Relaxed point defects in Al8Sr3Ba (P4mm)

Each is one defect in a periodic cell, named by the atoms that it adds and removes. Nearby atoms may have rearranged, and its site needn't be the most stable one. Unless it was free, the lattice is the bulk crystal's, which may come from another functional.

One interstitial H atom (Al16Ba2HSr6), relaxed in r2SCAN with the lattice free:
25
Lattice="-4.5094 -4.4974 0 0 8.9949 0 0 22.4872 -16.0506" pbc="T T T"
Al -2.264 22.464 -16.027
Al -2.264 26.962 -16.027
Al -0.01 29.21 -15.999
Al -0.01 22.484 -14.443
Al -0.01 26.941 -14.443
Sr -2.251 20.215 -13.52
Sr -2.277 24.713 -13.52
Sr -0.01 17.956 -10.723
Sr -0.01 22.474 -10.723
Al -2.279 15.718 -9.795
Al -2.25 20.215 -9.795
Al -2.264 13.469 -8.211
Al -0.01 15.718 -8.237
Al -2.264 17.967 -8.211
Al -0.01 20.215 -8.193
Al -0.01 13.515 -6.672
Al -0.01 17.921 -6.672
Ba -2.354 6.723 -5.416
Ba -2.175 11.22 -5.416
H -0.01 11.22 -3.91
Sr -0.01 4.328 -2.611
Sr -0.01 9.118 -2.611
Al -2.336 2.226 -1.529
Al -2.193 6.723 -1.529
Al -0.01 2.226 0.001
